Relaxed crystal structures

Ba2In2SnN4 (P4/mmm), relaxed in r2SCAN:
{"group": "P4/mmm", "cell": {"a": 4.15, "c": 12.596}, "sites": [["Ba", "2g", 0, 0, 0.2983], ["In", "2h", 0.5, 0.5, 0.1164], ["Sn", "1a", 0, 0, 0], ["N", "4i", 0, 0.5, 0.4544]]}

Ba2In2SnN4 (R-3m), relaxed in r2SCAN:
{"group": "R-3m", "cell": {"a": 3.529, "c": 43.998}, "sites": [["Sn", "3a", 0, 0, 0], ["N", "6c", 0, 0, 0.3594], ["Ba", "6c", 0, 0, 0.2645], ["N", "6c", 0, 0, 0.1116], ["In", "6c", 0, 0, 0.4682]]}

Ba2In2SnN4 (C2/c), no spin, relaxed in r2SCAN:
{"group": "C2/c", "cell": {"a": 11.962, "b": 9.647, "c": 6.151, "beta": 95.16}, "sites": [["Ba", "8f", 0.1012, 0.1486, 0.016], ["In", "8f", 0.1913, 0.3773, 0.4419], ["Sn", "4e", 0, 0.5739, 0.25], ["N", "8f", 0.1222, 0.4424, 0.1102], ["N", "8f", 0.1313, 0.1542, 0.4706]]}

Ba2In2SnN4 (C2/m), relaxed in r2SCAN:
{"group": "C2/m", "cell": {"a": 6.628, "b": 5.93, "c": 79.82, "beta": 89.3}, "sites": [["Ba", "4i", 0.2475, 0, 0.0181], ["Ba", "4i", 0.7424, 0, 0.0543], ["Ba", "4i", 0.2373, 0, 0.0905], ["Ba", "4i", 0.7322, 0, 0.1267], ["Ba", "4i", 0.227, 0, 0.1628], ["Ba", "4i", 0.7214, 0, 0.1991], ["Ba", "4i", 0.2165, 0, 0.2349], ["Ba", "4i", 0.7127, 0, 0.2726], ["N", "4i", 0.6537, 0, 0.0181], ["N", "4i", 0.8413, 0, 0.0181], ["N", "4i", 0.1487, 0, 0.0543], ["N", "4i", 0.3362, 0, 0.0543], ["N", "4i", 0.6435, 0, 0.0905], ["N", "4i", 0.8311, 0, 0.0905], ["N", "4i", 0.1384, 0, 0.1267], ["N", "4i", 0.326, 0, 0.1267], ["N", "4i", 0.6333, 0, 0.163], ["N", "4i", 0.8208, 0, 0.163], ["N", "4i", 0.1276, 0, 0.199], ["N", "4i", 0.3153, 0, 0.199], ["N", "4i", 0.6222, 0, 0.2357], ["N", "4i", 0.8093, 0, 0.2358], ["N", "4i", 0.1211, 0, 0.2704], ["N", "4i", 0.3028, 0, 0.2711], ["In", "4i", 0.387, 0, 0.3111], ["Sn", "4i", 0.9147, 0, 0.3171], ["In", "8j", 0.158, 0.251, 0.3464], ["In", "4i", 0.3977, 0, 0.3768], ["In", "4i", 0.8967, 0, 0.3835], ["In", "8j", 0.1366, 0.2508, 0.4146], ["In", "4i", 0.3793, 0, 0.4459], ["Sn", "4i", 0.9084, 0, 0.4505], ["Sn", "4i", 0.1477, 0, 0.4846], ["Sn", "4i", 0.6081, 0, 0.4805]]}

BaN2 (P42/mnm), relaxed in r2SCAN:
{"group": "P4_2/mnm", "cell": {"a": 4.598, "c": 5.684}, "sites": [["Ba", "2a", 0, 0, 0], ["N", "4f", 0.4053, 0.4053, 0]]}

BaN4 (Fmmm), relaxed in r2SCAN:
{"group": "Fmmm", "cell": {"a": 5.758, "b": 6.587, "c": 19.067}, "sites": [["Ba", "8i", 0, 0, 0.166], ["N", "16m", 0, 0.0911, 0.3195], ["N", "16n", 0.2477, 0, 0.0292]]}

Ba2In2SnN4 (P-1), relaxed in r2SCAN:
{"group": "P-1", "cell": {"a": 4.716, "b": 4.904, "c": 73.648, "alpha": 92.37, "beta": 87.98, "gamma": 91.33}, "sites": [["In", "2i", 0.2849, 0.7733, 0], ["Sn", "2i", 0.8025, 0.7106, 0.0259], ["Ba", "2i", 0.327, 0.224, 0.045], ["Sn", "2i", 0.8406, 0.7976, 0.0667], ["Sn", "2i", 0.3307, 0.616, 0.0862], ["Ba", "2i", 0.8199, 0.2124, 0.1064], ["In", "2i", 0.3112, 0.7524, 0.1252], ["In", "2i", 0.799, 0.6991, 0.149], ["In", "2i", 0.3017, 0.2546, 0.1479], ["In", "2i", 0.7899, 0.2001, 0.1714], ["Ba", "2i", 0.2775, 0.7275, 0.1918], ["In", "2i", 0.7682, 0.2432, 0.21], ["In", "2i", 0.7499, 0.7563, 0.2323], ["In", "2i", 0.2541, 0.2543, 0.2338], ["Sn", "2i", 0.2342, 0.7695, 0.2576], ["Ba", "2i", 0.7178, 0.2817, 0.2777], ["N", "2i", 0.6734, 0.8228, 0.3008], ["N", "2i", 0.2299, 0.2597, 0.3], ["N", "2i", 0.6016, 0.6641, 0.3111], ["N", "2i", 0.0591, 0.2572, 0.3116], ["Ba", "2i", 0.5808, 0.1995, 0.3344], ["N", "2i", 0.0938, 0.8553, 0.3436], ["N", "2i", -0.0861, 0.6883, 0.3446], ["Ba", "2i", 0.1351, 0.6824, 0.3816], ["N", "2i", 0.7856, 0.1926, 0.373], ["N", "2i", 0.606, 0.0251, 0.3727], ["N", "2i", 0.1825, 0.1501, 0.4049], ["N", "2i", 0.5954, 0.6868, 0.4063], ["N", "2i", 0.1764, 0.3002, 0.417], ["N", "2i", 0.7697, 0.7657, 0.416], ["Ba", "2i", 0.2314, 0.7577, 0.4417], ["N", "2i", 0.7443, 0.4274, 0.4478], ["N", "2i", 0.5642, 0.2569, 0.4475], ["Ba", "2i", 0.7635, 0.24, 0.4828], ["N", "2i", 0.4281, 0.7589, 0.4796], ["N", "2i", 0.2424, 0.5804, 0.4796]]}

Ba2In2SnN4 (C2/m), relaxed in r2SCAN:
{"group": "C2/m", "cell": {"a": 6.67, "b": 6.138, "c": 79.047, "beta": 89.06}, "sites": [["Ba", "4i", 0.2464, 0, 0.0181], ["Ba", "4i", 0.7392, 0, 0.0544], ["Ba", "4i", 0.232, 0, 0.0906], ["Ba", "4i", 0.7248, 0, 0.127], ["Ba", "4i", 0.218, 0, 0.1628], ["Ba", "4i", 0.7145, 0, 0.2021], ["N", "4i", 0.6531, 0, 0.0182], ["N", "4i", 0.8397, 0, 0.0182], ["N", "4i", 0.1459, 0, 0.0544], ["N", "4i", 0.3325, 0, 0.0544], ["N", "4i", 0.6388, 0, 0.0908], ["N", "4i", 0.8252, 0, 0.0908], ["N", "4i", 0.1314, 0, 0.1268], ["N", "4i", 0.3181, 0, 0.1268], ["N", "4i", 0.6248, 0, 0.1639], ["N", "4i", 0.8102, 0, 0.164], ["N", "4i", 0.1224, 0, 0.1983], ["N", "4i", 0.302, 0, 0.1984], ["N", "8j", 0.9326, 0.2246, 0.2285], ["N", "8j", 0.0328, 0.2723, 0.2394], ["Ba", "4i", 0.7737, 0, 0.2622], ["Sn", "4i", 0.2771, 0, 0.2828], ["In", "8j", 0.0263, 0.2517, 0.3074], ["In", "4i", 0.7755, 0, 0.3316], ["Ba", "4i", 0.2758, 0, 0.3511], ["In", "4i", 0.7734, 0, 0.3709], ["In", "8j", 0.0185, 0.2501, 0.3957], ["In", "4i", 0.2628, 0, 0.4246], ["In", "4i", 0.7604, 0, 0.4349], ["Sn", "8j", 0.0066, 0.2497, 0.466], ["Sn", "4f", 0.25, 0.25, 0.5]]}

Ba2In2SnN4 (P21/m), relaxed in r2SCAN:
{"group": "P2_1/m", "cell": {"a": 5.753, "b": 6.63, "c": 41.484, "beta": 89.19}, "sites": [["Ba", "2e", -0.0036, 0.25, 0.035], ["Ba", "2e", 0.4964, 0.75, 0.035], ["Ba", "2e", -0.0107, 0.75, 0.1051], ["Ba", "2e", 0.4892, 0.25, 0.105], ["Ba", "2e", -0.018, 0.25, 0.1744], ["Ba", "2e", 0.4825, 0.75, 0.1741], ["Ba", "2e", -0.0273, 0.75, 0.2492], ["Ba", "2e", 0.4756, 0.25, 0.2475], ["N", "4f", -0.0036, 0.6562, 0.0352], ["N", "4f", 0.4963, 0.1562, 0.0351], ["N", "4f", -0.0108, 0.1561, 0.1049], ["N", "4f", 0.4894, 0.6561, 0.1049], ["N", "4f", -0.0176, 0.6567, 0.1767], ["N", "4f", 0.4817, 0.1565, 0.176], ["N", "4f", -0.025, 0.1592, 0.2434], ["N", "4f", 0.473, 0.6595, 0.2437], ["In", "2e", 0.1687, 0.25, 0.3286], ["Sn", "2e", 0.1692, 0.75, 0.3352], ["In", "4f", 0.6687, 0.0002, 0.3259], ["Sn", "2e", 0.5125, 0.25, 0.3895], ["In", "2e", 0.5111, 0.75, 0.3923], ["In", "4f", -0.0055, 0.0093, 0.3926], ["In", "2e", 0.5005, 0.25, 0.4625], ["In", "2e", 0.4995, 0.75, 0.4636], ["Sn", "4f", 0.0051, -0.0108, 0.4635]]}

Ba2In2SnN4 (P21/m), relaxed in r2SCAN:
{"group": "P2_1/m", "cell": {"a": 4.983, "b": 5.583, "c": 30.825, "beta": 95.39}, "sites": [["Ba", "2e", 0.1087, 0.25, 0.1305], ["Ba", "2e", 0.1931, 0.25, 0.4039], ["Ba", "2e", 0.2573, 0.25, 0.9605], ["Ba", "2e", 0.4209, 0.25, 0.7773], ["In", "2e", 0.2735, 0.25, 0.5464], ["In", "2e", 0.6417, 0.25, 0.3147], ["In", "2e", 0.7442, 0.25, 0.4953], ["In", "2e", 0.865, 0.25, 0.6909], ["Sn", "2e", 0.1098, 0.25, 0.2596], ["Sn", "2e", 0.3337, 0.25, 0.6393], ["N", "2e", 0.7523, 0.25, 0.0117], ["N", "2e", 0.8653, 0.25, 0.8491], ["N", "2e", 0.9096, 0.25, 0.8869], ["N", "2e", 0.9246, 0.25, 0.0408], ["N", "4f", 0.3859, 0.0072, 0.8517], ["N", "4f", 0.395, 0.4952, 0.8893]]}

Ba3N10 (C2/m), relaxed in r2SCAN:
{"group": "C2/m", "cell": {"a": 15.801, "b": 5.783, "c": 5.071, "beta": 86.17}, "sites": [["Ba", "2a", 0, 0, 0], ["Ba", "4i", 0.6775, 0, 0.2864], ["N", "4i", 0.1711, 0, 0.1238], ["N", "4i", 0.2263, 0, 0.2721], ["N", "4i", 0.5366, 0, 0.0061], ["N", "8j", 0.0365, 0.2549, 0.485]]}
